Relaxed point defects in SrBiSbO6 (P312)

Each is one defect in a periodic cell, named by the atoms that it adds and removes. Nearby atoms may have rearranged, and its site needn't be the most stable one. Unless it was free, the lattice is the bulk crystal's, which may come from another functional.

O in place of one Sr atom (Bi8O49Sb8Sr7, charge -2, atomic moments summing to 1.7 μB), loosely relaxed in r2SCAN:
72
Lattice="0 0 10.7474 5.4341 9.4122 0 -5.4341 9.4122 0" pbc="T T T"
Sr -2.712 13.982 0.006
Sr 2.685 14.091 0.006
O -0.708 4.762 1.547
O 1.647 6.376 1.507
O -0.921 7.623 1.513
O -0.964 16.984 1.491
O -3.311 9.526 1.562
O 1.95 9.509 1.56
O -1.094 11.182 1.617
O 4.265 11.195 1.572
O 1.712 12.338 1.604
O -0.696 14.181 1.576
O 1.675 15.794 1.581
O -3.653 12.351 1.655
Sb 0.008 6.26 2.635
Bi 2.737 7.841 2.596
Bi -2.703 7.877 2.649
Bi -0.036 3.099 2.709
Sb 2.678 10.986 2.718
Sb 0.002 15.713 2.658
Sb -2.728 10.977 2.771
Bi -0.03 12.576 2.774
O 0.649 4.774 3.82
O -1.617 6.458 3.787
O 0.985 7.581 3.775
O 3.359 9.47 3.821
O 0.687 14.236 3.849
O -1.629 15.868 3.814
O 0.956 17.053 3.792
O -1.988 9.481 3.883
O -4.391 11.089 3.871
O 1.048 11.12 3.874
O -1.8 12.346 3.91
O 3.629 12.318 3.892
Sr -2.674 4.795 5.347
Sr 2.67 4.836 5.385
Sr 0.093 9.304 5.408
Sr 5.358 9.314 5.393
O 1.774 12.357 6.79
O -0.666 14.119 6.823
O -0.973 1.734 6.933
O -0.659 4.783 6.907
O 1.538 6.499 6.941
O -1.059 7.605 6.902
O -3.488 9.498 6.937
O -1.053 11.048 6.877
O -3.581 12.374 6.886
O 1.619 15.828 6.852
O -0.967 16.925 6.918
O 2.171 9.546 6.99
Sb 2.764 11.123 7.948
Sb -2.701 10.969 8.019
Bi 0.01 12.509 7.968
Sb 0.001 15.604 8.015
Bi 0.092 3.185 8.066
Sb -0.08 6.312 8.075
Bi -2.809 7.83 8.08
Bi 2.708 7.748 8.234
O -2.013 9.471 9.139
O 1.151 11.14 9.124
O 3.652 12.484 9.069
O 0.782 14.097 9.089
O 0.695 4.845 9.206
O -1.741 6.356 9.162
O -4.239 11.273 9.212
O -1.674 12.246 9.181
O -1.605 15.506 9.153
O 0.909 16.915 9.186
O 0.724 7.659 9.256
O 3.52 9.711 9.381
O 4.592 9.923 10.123
Sr -0.09 9.501 10.745

O in place of one Sr atom (Bi8O49Sb8Sr7, charge -4), loosely relaxed in r2SCAN:
72
Lattice="0 0 10.7474 5.4341 9.4122 0 -5.4341 9.4122 0" pbc="T T T"
Sr 2.679 14.075 0.016
O 4.323 10.209 0.28
O 3.906 11.268 1.078
O -0.76 4.95 1.446
O 1.653 6.399 1.493
O -0.947 16.908 1.501
O -0.895 7.73 1.577
O 1.864 9.442 1.635
O -3.313 9.539 1.592
O 1.668 12.321 1.595
O -3.286 12.422 1.646
O -0.643 14.173 1.595
O 1.69 15.793 1.6
O -0.956 11.046 1.711
Bi 0.071 3.102 2.508
Sb -0.004 6.283 2.629
Bi 2.761 7.796 2.609
Bi -2.702 7.889 2.67
Sb 2.609 10.943 2.714
Sb 0.034 15.691 2.703
Sb -2.647 10.978 2.795
Bi -0.013 12.563 2.804
O 3.51 9.459 3.703
O 0.637 4.806 3.768
O -1.619 6.48 3.818
O 1.018 7.574 3.801
O 3.569 12.252 3.767
O -1.621 15.802 3.836
O 0.947 17.064 3.814
O -1.964 9.447 3.914
O -4.228 11.11 3.925
O 1.044 11.074 3.909
O 0.752 14.228 3.873
O -1.694 12.308 4.001
Sr -2.574 4.667 5.321
Sr 2.588 4.748 5.353
Sr 0.05 9.293 5.405
Sr -5.411 9.439 5.355
O 2.055 9.591 6.849
O -0.678 14.139 6.808
O 1.692 15.766 6.849
O -0.859 16.986 6.844
O -0.616 4.74 6.935
O 1.588 6.432 6.931
O -0.979 7.563 6.931
O -3.418 9.462 6.932
O -1.061 11.049 6.896
O 4.419 11.121 6.942
O -3.614 12.318 6.919
O 1.816 12.356 6.873
Sb 2.74 11.001 8.036
Bi 0.016 12.526 7.964
Sb 0.02 15.64 7.971
Bi 0.054 3.108 8.118
Sb 0.007 6.256 8.103
Bi -2.744 7.79 8.071
Bi 2.761 7.861 8.126
Sb -2.695 10.944 8.056
O 3.629 12.436 9.11
O 0.739 14.134 9.097
O -1.584 15.623 9.106
O 0.735 4.768 9.232
O -1.674 6.33 9.177
O -1.966 9.446 9.15
O -4.26 11.174 9.234
O 1.077 11.156 9.153
O -1.705 12.283 9.168
O 0.972 16.906 9.169
O 0.836 7.598 9.252
O 3.342 9.597 9.331
Sr -0.004 9.455 10.728
Sr -2.622 14.088 10.741

O in place of one Sr atom (Bi8O49Sb8Sr7, charge +3, atomic moments summing to 2.5 μB), loosely relaxed in r2SCAN:
72
Lattice="0 0 10.7474 5.4341 9.4122 0 -5.4341 9.4122 0" pbc="T T T"
O 4.613 10.088 0.234
O 4.195 11.167 1.237
O -3.367 9.474 1.449
O -0.668 4.764 1.46
O -0.936 7.589 1.477
O 1.961 9.394 1.546
O -1.095 11.108 1.538
O 1.669 12.246 1.499
O -3.646 12.309 1.489
O 1.665 6.381 1.568
O -0.724 14.202 1.585
O 1.644 15.714 1.597
O -0.873 17.047 1.564
Bi 0.043 3.154 2.59
Sb -0.029 6.262 2.644
Bi -2.729 7.833 2.574
Sb -2.74 10.934 2.639
Sb 2.595 10.908 2.629
Bi 2.671 7.793 2.734
Bi -0.053 12.512 2.701
Sb 0.03 15.611 2.739
O 3.665 12.261 3.586
O 3.436 9.482 3.741
O -4.426 11.082 3.713
O 0.891 17.08 3.734
O 0.623 4.761 3.794
O -1.668 6.438 3.757
O 0.905 7.582 3.832
O -2.091 9.451 3.804
O 1.048 11.091 3.835
O -1.831 12.281 3.804
O -1.622 15.841 3.843
O 0.664 14.129 3.877
Sr 0.006 0.011 5.344
Sr 2.674 4.671 5.323
Sr -2.654 4.762 5.304
Sr -0.083 9.364 5.345
O 1.595 6.435 6.848
O 1.691 12.39 6.769
O -0.678 4.772 6.901
O -0.972 7.618 6.93
O -1.082 11.124 6.889
O 4.374 11.155 6.923
O -3.633 12.291 6.875
O -0.749 14.252 6.922
O 1.648 15.859 6.891
O -3.473 9.478 6.973
O -0.926 17.084 6.979
O 2.213 9.502 7.195
Sb 2.701 11.239 7.937
Bi 0.076 3.169 8.04
Sb -0.029 6.27 8.039
Bi 2.717 7.674 8.031
Bi -0.06 12.587 8.005
Bi -2.715 7.825 8.115
Sb -2.698 10.964 8.052
Sb 0.048 15.688 8.056
O -1.957 9.491 9.145
O 1.143 11.208 9.133
O 3.688 12.405 9.143
O 0.757 4.818 9.151
O -1.605 6.414 9.224
O 0.985 7.626 9.179
O -4.328 11.145 9.188
O -1.769 12.308 9.187
O 0.697 14.169 9.16
O -1.6 15.826 9.236
O 0.982 16.965 9.246
O 3.702 9.833 10.167
Sr -0.027 9.443 10.717
Sr -2.712 14.085 10.743
Sr 2.679 14.1 10.746

O in place of one Sr atom (Bi8O49Sb8Sr7, charge +1, atomic moments summing to 0.9 μB), loosely relaxed in r2SCAN:
72
Lattice="0 0 10.7474 5.4341 9.4122 0 -5.4341 9.4122 0" pbc="T T T"
Sr -2.683 14.092 0.011
Sr 2.664 14.137 0.013
O 4.616 10.071 0.252
O 4.207 11.14 1.258
O -0.697 4.747 1.489
O 1.623 6.361 1.537
O -0.962 7.573 1.474
O -3.331 9.476 1.458
O -1.062 11.134 1.539
O -3.64 12.315 1.496
O 1.704 12.27 1.539
O 1.919 9.423 1.554
O -0.716 14.177 1.579
O 1.627 15.736 1.59
O -0.992 16.957 1.551
Bi 0.058 3.151 2.611
Sb -0.023 6.273 2.641
Bi -2.756 7.836 2.596
Sb -2.716 10.93 2.628
Bi 2.716 7.785 2.665
Sb 2.586 10.899 2.661
Bi -0.045 12.55 2.717
Sb -0.02 15.681 2.706
O 3.677 12.255 3.607
O -4.405 11.087 3.729
O 0.636 4.768 3.801
O -1.644 6.448 3.77
O 0.936 7.601 3.792
O -2.061 9.458 3.804
O 3.395 9.485 3.774
O -1.832 12.284 3.806
O 0.952 17.02 3.812
O 1.041 11.117 3.865
O 0.648 14.174 3.863
O -1.64 15.836 3.885
Sr -2.692 4.793 5.282
Sr -5.406 9.396 5.325
Sr -0.093 9.354 5.325
Sr -2.735 14.084 5.31
O 1.592 6.428 6.841
O -3.64 12.305 6.849
O 1.704 12.395 6.77
O -0.697 4.758 6.917
O -0.969 7.605 6.918
O -3.406 9.466 6.893
O -1.078 11.128 6.872
O 4.37 11.146 6.936
O -0.738 14.253 6.925
O 1.654 15.836 6.888
O -0.919 17.081 6.978
O 2.212 9.502 7.201
Sb 2.701 11.243 7.946
Sb -0.037 6.267 8.036
Bi 2.721 7.667 8.019
Sb -2.728 10.953 8.022
Bi -0.062 12.571 7.999
Bi 0.088 3.16 8.061
Bi -2.736 7.85 8.09
Sb 0.066 15.684 8.071
O -1.96 9.5 9.131
O 1.141 11.189 9.135
O 0.763 4.835 9.155
O -1.609 6.434 9.215
O 0.987 7.635 9.166
O -4.323 11.168 9.173
O -1.773 12.306 9.163
O 3.677 12.42 9.152
O 0.7 14.143 9.161
O -1.606 15.804 9.214
O 0.997 16.948 9.24
O 3.696 9.829 10.179
Sr -0.067 9.434 10.735

O in place of one Sr atom (Bi8O49Sb8Sr7, charge -1, atomic moments summing to 0.8 μB), loosely relaxed in r2SCAN:
72
Lattice="0 0 10.7474 5.4341 9.4122 0 -5.4341 9.4122 0" pbc="T T T"
Sr -0.032 9.457 0.027
Sr -2.693 14.086 0.041
Sr 2.684 14.126 0.032
O -0.707 4.789 1.528
O 1.632 6.411 1.529
O -0.94 7.626 1.513
O -3.325 9.519 1.52
O 4.295 11.181 1.549
O -0.983 16.957 1.54
O 1.975 9.503 1.582
O -1.062 11.157 1.582
O 1.747 12.339 1.592
O -3.626 12.382 1.61
O -0.692 14.173 1.591
O 1.646 15.78 1.601
Sb -0.008 6.279 2.65
Bi -2.734 7.877 2.635
Bi -0.023 3.121 2.658
Bi 2.734 7.841 2.657
Sb -2.718 10.977 2.699
Sb 2.714 10.985 2.71
Bi -0.002 12.554 2.749
Sb -0.016 15.695 2.705
O 0.643 4.781 3.807
O -1.637 6.469 3.791
O 0.958 7.604 3.799
O 3.388 9.481 3.843
O -4.362 11.132 3.823
O 0.949 17.044 3.816
O -2.03 9.485 3.854
O 1.08 11.123 3.866
O -1.771 12.303 3.873
O 3.662 12.321 3.872
O 0.672 14.209 3.873
O -1.645 15.846 3.87
Sr 2.675 4.696 5.323
Sr -2.674 4.776 5.322
Sr -5.416 9.416 5.334
Sr -0.004 9.365 5.348
O 1.733 12.348 6.813
O -0.678 4.756 6.941
O 1.6 6.424 6.886
O -0.971 7.599 6.929
O -3.428 9.48 6.94
O -1.088 11.123 6.876
O -3.655 12.325 6.892
O -0.703 14.224 6.887
O 1.649 15.844 6.887
O 2.094 9.483 7.013
O 4.384 11.1 6.969
O -0.921 17.071 6.964
Bi 2.719 7.742 8.045
Sb -2.718 10.977 8.046
Sb 2.701 11.107 7.979
Bi -0.037 12.559 7.991
Bi 0.049 3.138 8.105
Sb -0.026 6.266 8.066
Bi -2.732 7.845 8.098
Sb 0.04 15.674 8.054
O -1.95 9.5 9.142
O 1.09 11.147 9.127
O 3.62 12.419 9.128
O 0.729 4.818 9.201
O -1.627 6.415 9.218
O 0.95 7.638 9.177
O -4.292 11.191 9.214
O -1.747 12.326 9.171
O 0.708 14.144 9.151
O -1.638 15.749 9.158
O 0.996 16.924 9.23
O 3.348 9.53 9.31
O 4.455 9.654 10.045

O in place of one Sr atom (Bi8O49Sb8Sr7, charge -3, atomic moments summing to 0.9 μB), loosely relaxed in r2SCAN:
72
Lattice="0 0 10.7474 5.4341 9.4122 0 -5.4341 9.4122 0" pbc="T T T"
Sr 0.028 9.459 0.004
Sr 2.622 14.114 0.022
Sr -2.552 14.181 0.021
O 4.445 9.858 0.652
O 3.997 11.012 1.154
O -0.855 5.008 1.449
O 1.581 6.409 1.481
O -1.033 16.737 1.458
O -0.942 7.787 1.582
O -3.353 9.608 1.595
O 1.778 12.275 1.622
O -0.545 14.107 1.573
O 1.666 15.818 1.593
O 1.855 9.412 1.686
O -0.906 11.028 1.724
O -3.207 12.509 1.655
Bi 0.1 3.161 2.438
Sb -0.072 6.325 2.628
Bi 2.738 7.742 2.63
Bi -2.761 7.932 2.654
Sb 0.025 15.65 2.713
Sb 2.662 10.877 2.769
Sb -2.618 11.03 2.779
Bi 0.065 12.531 2.807
O 3.532 9.373 3.736
O 0.57 4.835 3.757
O -1.675 6.538 3.827
O 0.984 7.576 3.809
O 3.666 12.172 3.784
O -1.642 15.722 3.833
O 0.878 17.092 3.786
O -2.028 9.474 3.913
O 1.092 11.062 3.947
O -4.194 11.241 3.909
O 0.796 14.212 3.879
O -1.615 12.3 4.006
Sr -2.523 4.647 5.28
Sr 2.547 4.648 5.293
Sr -5.351 9.551 5.306
Sr -0.032 9.308 5.353
O 2.035 9.514 6.815
O 1.785 12.343 6.849
O -0.724 14.198 6.823
O 1.678 15.795 6.842
O -0.914 17.074 6.842
O 1.635 6.439 6.897
O -0.947 7.569 6.942
O -3.404 9.466 6.949
O -1.088 11.084 6.9
O 4.385 11.15 6.927
O -3.654 12.296 6.94
O -0.606 4.745 6.955
Bi 2.743 7.878 7.999
Sb 2.714 10.995 8.003
Bi -0.013 12.557 7.953
Sb 0.01 15.692 7.951
Sb 0.032 6.257 8.095
Bi -2.725 7.801 8.076
Sb -2.707 10.952 8.09
Bi 0.04 3.101 8.151
O 3.305 9.508 9.15
O 1.064 11.162 9.123
O 3.618 12.378 9.149
O 0.658 14.18 9.11
O -1.643 15.803 9.063
O 0.762 4.787 9.231
O -1.62 6.374 9.207
O 0.966 7.638 9.168
O -1.948 9.454 9.163
O -1.724 12.318 9.173
O 0.97 16.93 9.159
O -4.285 11.159 9.266

O in place of one Bi atom (Bi7O49Sb8Sr8, charge +1, atomic moments summing to 1.7 μB), loosely relaxed in r2SCAN:
72
Lattice="0 0 10.7474 5.4341 9.4122 0 -5.4341 9.4122 0" pbc="T T T"
O -0.728 4.808 1.256
O 1.687 6.461 1.258
O -3.767 6.545 1.488
O -0.914 7.771 1.461
O 1.967 9.396 1.47
O 1.598 12.198 1.55
O -0.663 14.26 1.576
O -0.873 17.116 1.587
O 4.276 11.214 1.711
O -1.403 11.371 1.668
O -3.448 9.63 1.75
O 1.766 3.634 2.218
Sb -0.015 6.199 2.284
Bi 2.722 7.716 2.588
O -0.727 2.742 2.66
Bi -2.637 7.882 2.686
Sb 2.457 10.83 2.677
Sb 0.094 15.739 2.688
Bi -0.112 12.616 2.784
Sb -2.787 10.997 3.097
O 1.275 4.432 3.17
O -1.532 6.295 3.619
O 3.69 12.23 3.625
O 0.992 7.236 3.702
O 3.223 9.411 3.809
O 0.8 14.212 3.788
O -1.57 15.822 3.796
O -4.361 7.579 3.887
O -1.863 9.43 3.905
O 0.973 11.118 3.89
O -4.346 11.076 4.107
O -1.707 12.342 4.122
Sr -2.658 4.842 5.391
Sr 0.14 9.214 5.419
Sr 5.359 9.374 5.383
Sr 2.666 4.813 5.451
O -1.005 1.769 6.919
O -0.582 4.803 6.863
O 1.593 6.583 6.898
O -1.044 7.568 6.877
O 2.125 9.536 6.935
O 1.847 12.366 6.895
O -0.738 14.153 6.905
O 1.575 15.805 6.923
O -1.005 16.991 6.948
O -3.466 9.475 6.958
O -1.017 10.98 6.957
O -3.558 12.356 6.977
Bi 0.038 12.503 7.981
Bi 0.078 3.182 8.063
Sb -0.013 6.324 8.06
Bi -2.779 7.805 8.059
Bi 2.704 7.896 8.141
Sb -2.688 10.937 8.065
Sb 2.803 11.028 8.059
Sb -0.062 15.646 8.061
O -1.695 2.953 9.2
O 0.774 4.857 9.15
O -1.671 6.379 9.164
O 0.858 7.75 9.167
O -2.125 9.424 9.249
O 3.491 9.534 9.223
O 1.167 11.172 9.179
O -1.654 12.195 9.225
O 0.621 14.153 9.176
O -1.691 15.811 9.217
O 0.897 16.977 9.203
O -4.288 11.207 9.262
Sr -5.276 9.385 10.73
Sr -0.108 9.628 10.704
Sr -2.643 14.015 10.672
Sr 2.636 14.074 10.73

O in place of one Bi atom (Bi7O49Sb8Sr8, charge +3, atomic moments summing to 1.6 μB), loosely relaxed in r2SCAN:
72
Lattice="0 0 10.7474 5.4341 9.4122 0 -5.4341 9.4122 0" pbc="T T T"
O -0.602 4.83 1.156
O 1.713 6.437 1.298
O -3.731 6.558 1.511
O -0.914 7.753 1.47
O 1.944 9.379 1.455
O 4.267 11.343 1.641
O -1.333 11.388 1.638
O 1.643 12.249 1.559
O -0.645 14.285 1.588
O -0.823 17.13 1.569
O -3.544 9.699 1.866
O 1.714 3.613 2.247
Sb 0.06 6.284 2.356
O -0.829 2.881 2.533
Bi 2.789 7.746 2.571
Sb 2.413 10.821 2.646
Bi -2.623 7.87 2.719
Sb 0.116 15.76 2.7
Bi -0.073 12.664 2.79
Sb -2.663 11 3.055
O 1.244 4.376 3.2
O 3.703 12.295 3.534
O -1.478 6.215 3.592
O 1.057 7.326 3.727
O 3.321 9.484 3.736
O 0.825 14.241 3.808
O -1.531 15.883 3.818
O -4.328 7.593 3.91
O -1.787 9.432 3.865
O 0.956 11.123 3.877
O -4.319 10.995 4.124
O -1.726 12.362 4.107
Sr -2.672 4.83 5.472
Sr 2.689 4.888 5.508
Sr 0.162 9.208 5.492
Sr 5.277 9.258 5.5
O -0.578 4.811 6.864
O 1.577 6.593 6.936
O -1.066 7.556 6.893
O -3.508 9.444 6.949
O 2.168 9.504 6.939
O -1.042 10.942 6.93
O 4.411 11.178 6.909
O -3.602 12.314 6.897
O 1.827 12.333 6.88
O -0.738 14.128 6.901
O 1.548 15.782 6.945
O -1.042 16.926 6.972
Bi 0.056 3.183 8.046
Sb -2.718 10.919 8.027
Bi 0.016 12.466 7.961
Sb -0.028 6.322 8.08
Bi -2.803 7.785 8.07
Sb 2.795 11.016 8.065
Sb -0.085 15.606 8.089
Bi 2.695 7.882 8.196
O 0.746 4.844 9.176
O -1.679 6.369 9.189
O 0.837 7.741 9.207
O -4.301 11.223 9.231
O 1.154 11.156 9.176
O -1.686 12.172 9.186
O 3.718 12.372 9.19
O 0.56 14.104 9.199
O 0.894 16.916 9.239
O -2.197 9.418 9.261
O 3.494 9.535 9.251
O -1.705 15.793 9.259
Sr -0.129 9.612 10.635
Sr -2.623 13.974 10.64
Sr 2.543 14.095 10.637
Sr -5.243 9.38 10.652

O in place of one Bi atom (Bi7O49Sb8Sr8, charge -1, atomic moments summing to 1.7 μB), loosely relaxed in r2SCAN:
72
Lattice="0 0 10.7474 5.4341 9.4122 0 -5.4341 9.4122 0" pbc="T T T"
Sr -5.398 9.393 -0.001
Sr -2.653 4.662 0.067
Sr 2.563 4.671 0.079
Sr 0.036 9.452 0.068
O -0.513 4.94 1.324
O 1.324 2.589 1.442
O 1.7 6.629 1.419
O -0.891 1.852 1.527
O -0.933 7.669 1.528
O 2.263 9.659 1.5
O -1.354 11.215 1.477
O 1.684 12.316 1.518
O -3.462 9.399 1.605
O -0.782 14.223 1.551
O 1.644 15.76 1.585
O -0.861 17.084 1.593
O 0.068 2.707 2.15
Sb 0.074 6.276 2.594
Bi -0.115 12.523 2.632
Bi -2.683 7.781 2.699
Bi 2.762 7.942 2.667
Sb -0.007 15.669 2.711
Sb -2.864 10.91 2.791
Sb 2.712 11.12 2.81
O 0.92 4.944 3.695
O 0.962 7.692 3.747
O 0.907 11.022 3.709
O -1.558 6.388 3.782
O -1.983 9.447 3.819
O -1.88 12.343 3.779
O 0.589 14.129 3.829
O -1.639 15.902 3.834
O 3.401 9.551 3.869
O 3.472 12.425 3.875
O 1.008 16.935 3.885
O -4.337 11.01 3.982
Sr -2.705 4.708 5.312
Sr 2.687 4.694 5.339
Sr 0.005 9.371 5.372
Sr 5.412 9.387 5.368
O -0.697 4.769 6.914
O 1.618 6.425 6.935
O -0.976 7.601 6.927
O 1.77 12.306 6.947
O -3.417 9.481 6.959
O 2.024 9.465 6.954
O -1.072 11.106 6.955
O 4.356 11.085 6.951
O -3.641 12.323 6.953
O -0.709 14.179 6.962
O 1.608 15.828 6.959
O -0.963 17.008 6.977
Bi -0.002 3.12 8.042
Sb -0.024 6.262 8.059
Bi -2.737 7.827 8.085
Bi 2.703 7.817 8.104
Sb -2.708 10.97 8.089
Sb 2.717 10.96 8.08
Bi 0.002 12.539 8.087
Sb -0.019 15.661 8.109
O 0.683 4.772 9.177
O -1.657 6.392 9.198
O 0.904 7.621 9.203
O -2.026 9.469 9.231
O 3.399 9.468 9.23
O -4.352 11.129 9.209
O 1.082 11.112 9.22
O -1.77 12.316 9.232
O 3.676 12.3 9.21
O 0.708 14.177 9.227
O -1.669 15.788 9.247
O 0.93 17.012 9.238

O in place of one Bi atom (Bi7O49Sb8Sr8, charge -3), loosely relaxed in r2SCAN:
72
Lattice="0 0 10.7474 5.4341 9.4122 0 -5.4341 9.4122 0" pbc="T T T"
Sr 0.033 0.09 0.094
Sr -2.483 4.623 0.148
Sr 0.069 9.443 0.138
Sr 2.224 4.588 0.315
O -0.301 5.106 0.975
O 1.758 6.829 1.289
O -1.027 1.902 1.511
O 1.28 2.47 1.51
O -0.911 7.693 1.515
O 2.267 9.698 1.501
O -1.402 11.183 1.516
O 1.638 12.355 1.513
O -0.876 14.241 1.607
O 1.66 15.695 1.596
O -0.791 17.142 1.649
O -3.468 9.326 1.656
O 0.016 2.774 2.151
Sb 0.166 6.193 2.468
Bi -0.163 12.503 2.635
Bi -2.612 7.721 2.697
Bi 2.771 7.984 2.677
Sb 0.007 15.666 2.721
Sb 2.737 11.173 2.783
Sb -2.924 10.847 2.89
O 1.239 4.952 3.394
O -1.483 6.24 3.678
O 0.943 7.725 3.676
O 0.919 11.033 3.697
O -1.888 9.372 3.803
O 3.38 9.6 3.889
O -1.865 12.269 3.857
O 3.398 12.496 3.899
O 0.533 14.108 3.852
O -1.568 16.012 3.904
O 1.114 16.828 3.938
O -4.272 10.829 4.165
Sr 2.643 4.735 5.231
Sr 0.047 9.366 5.326
Sr 2.651 14.187 5.284
Sr -0.037 18.685 5.349
O -0.714 4.777 6.838
O 1.597 6.468 6.899
O -1.026 7.603 6.901
O 4.346 11.05 6.927
O -3.611 12.329 6.925
O -3.438 9.482 6.987
O 2.018 9.457 6.971
O -1.051 11.09 6.99
O 1.753 12.312 6.957
O -0.72 14.187 7.005
O 1.562 15.847 6.997
O -0.986 16.995 7.029
Bi 0.002 3.119 7.956
Sb -0.049 6.265 8.009
Bi -2.766 7.838 8.119
Bi 2.68 7.808 8.146
Sb -2.707 10.978 8.094
Sb 2.711 10.959 8.074
Bi -0.004 12.55 8.129
Sb -0.044 15.662 8.181
O 0.704 4.766 9.065
O -1.676 6.367 9.163
O 0.845 7.636 9.171
O 3.392 9.479 9.244
O 1.089 11.109 9.237
O -4.367 11.156 9.186
O 3.691 12.316 9.155
O -2.033 9.477 9.254
O -1.787 12.317 9.255
O 0.73 14.181 9.267
O -1.708 15.782 9.295
O 0.899 17.043 9.286

O in place of one Bi atom (Bi7O49Sb8Sr8, charge +2, atomic moments summing to 0.9 μB), loosely relaxed in r2SCAN:
72
Lattice="0 0 10.7474 5.4341 9.4122 0 -5.4341 9.4122 0" pbc="T T T"
O -0.619 4.818 1.148
O 1.719 6.47 1.269
O -3.747 6.5 1.497
O -0.891 7.752 1.456
O 1.986 9.393 1.473
O 1.612 12.21 1.569
O -0.647 14.246 1.578
O -0.834 17.097 1.586
O -3.448 9.607 1.729
O 4.287 11.246 1.703
O -1.395 11.359 1.663
O 1.732 3.704 2.223
Sb 0.068 6.265 2.328
Bi 2.779 7.741 2.6
O -0.698 2.728 2.666
Bi -2.634 7.864 2.659
Sb 2.455 10.832 2.681
Sb 0.106 15.713 2.703
Bi -0.115 12.61 2.802
Sb -2.782 10.967 3.067
O 1.235 4.471 3.166
O -1.498 6.184 3.533
O 3.726 12.233 3.616
O 1.025 7.323 3.719
O 3.289 9.444 3.792
O 0.802 14.196 3.811
O -1.561 15.816 3.804
O -4.33 7.557 3.884
O -1.876 9.402 3.896
O 0.976 11.109 3.898
O -4.377 11.109 4.044
O -1.734 12.317 4.112
Sr -2.654 4.833 5.431
Sr 5.372 9.379 5.408
Sr 2.647 4.804 5.47
Sr 0.116 9.231 5.455
O -1.012 1.775 6.933
O -0.58 4.797 6.896
O 1.578 6.571 6.921
O -1.058 7.549 6.884
O 2.112 9.548 6.934
O -1.036 10.976 6.95
O 1.843 12.374 6.893
O -0.753 14.156 6.885
O 1.565 15.802 6.919
O -1.019 17.003 6.934
O -3.48 9.476 6.964
O -3.577 12.354 6.988
Bi 0.021 12.504 7.96
Sb -0.083 15.652 8.04
Bi 0.067 3.178 8.094
Sb -0.025 6.321 8.086
Bi -2.79 7.799 8.065
Bi 2.69 7.907 8.137
Sb -2.7 10.934 8.073
Sb 2.793 11.036 8.066
O 0.737 4.858 9.218
O -1.69 6.367 9.182
O 0.843 7.756 9.177
O 3.474 9.541 9.229
O 1.161 11.206 9.189
O -1.655 12.183 9.226
O 3.725 12.367 9.224
O 0.569 14.156 9.17
O -1.704 15.823 9.203
O 0.888 16.959 9.204
O -2.142 9.42 9.257
O -4.29 11.209 9.282
Sr -2.593 14.022 10.649
Sr -5.285 9.37 10.696
Sr -0.105 9.638 10.679
Sr 2.528 14.061 10.668

O in place of one Bi atom (Bi7O49Sb8Sr8, charge -2, atomic moments summing to 0.9 μB), loosely relaxed in r2SCAN:
72
Lattice="0 0 10.7474 5.4341 9.4122 0 -5.4341 9.4122 0" pbc="T T T"
Sr -2.593 4.647 0.097
Sr 0.049 9.411 0.128
Sr -5.394 9.456 0.061
Sr 2.394 4.639 0.208
O -0.353 4.945 1.152
O 1.726 6.758 1.349
O 1.299 2.537 1.424
O -0.96 1.939 1.488
O -0.924 7.558 1.488
O 2.293 9.703 1.489
O -1.394 11.198 1.5
O 1.636 12.347 1.507
O -3.424 9.335 1.599
O -0.859 14.243 1.602
O 1.643 15.703 1.6
O -0.822 17.127 1.633
O 0.038 2.854 2.04
Sb 0.169 6.19 2.585
Bi -0.159 12.515 2.641
Bi -2.63 7.721 2.694
Bi 2.768 7.989 2.681
Sb -0.008 15.676 2.732
Sb -2.907 10.848 2.844
Sb 2.727 11.176 2.787
O 1.175 4.921 3.514
O -1.499 6.282 3.74
O 0.94 7.758 3.693
O 0.924 11.046 3.705
O -1.902 9.379 3.784
O -1.876 12.261 3.84
O 3.433 12.524 3.837
O 3.389 9.613 3.879
O 0.527 14.119 3.86
O -1.596 16.005 3.898
O 1.086 16.867 3.921
O -4.356 10.855 4
Sr 2.676 4.714 5.28
Sr 2.662 14.154 5.309
Sr 0.027 9.388 5.352
Sr -0.024 18.739 5.352
O -0.714 4.773 6.871
O 1.608 6.448 6.914
O -1.008 7.608 6.913
O 4.34 11.068 6.942
O -3.633 12.325 6.939
O -3.429 9.485 6.978
O 2.018 9.457 6.971
O -1.065 11.103 6.986
O 1.753 12.305 6.965
O -0.705 14.183 7
O 1.584 15.84 6.99
O -0.97 17.002 7.018
Bi -0.007 3.121 7.995
Sb -0.039 6.264 8.022
Bi -2.755 7.839 8.108
Bi 2.691 7.808 8.131
Sb -2.714 10.978 8.098
Sb 2.706 10.955 8.088
Bi -0.004 12.542 8.13
Sb -0.03 15.664 8.162
O 0.684 4.773 9.121
O -1.667 6.377 9.177
O 0.868 7.624 9.187
O -2.029 9.476 9.249
O 3.394 9.471 9.245
O -4.369 11.144 9.197
O 1.077 11.099 9.245
O 3.677 12.311 9.185
O -1.791 12.324 9.253
O 0.72 14.18 9.265
O -1.692 15.781 9.285
O 0.917 17.029 9.28
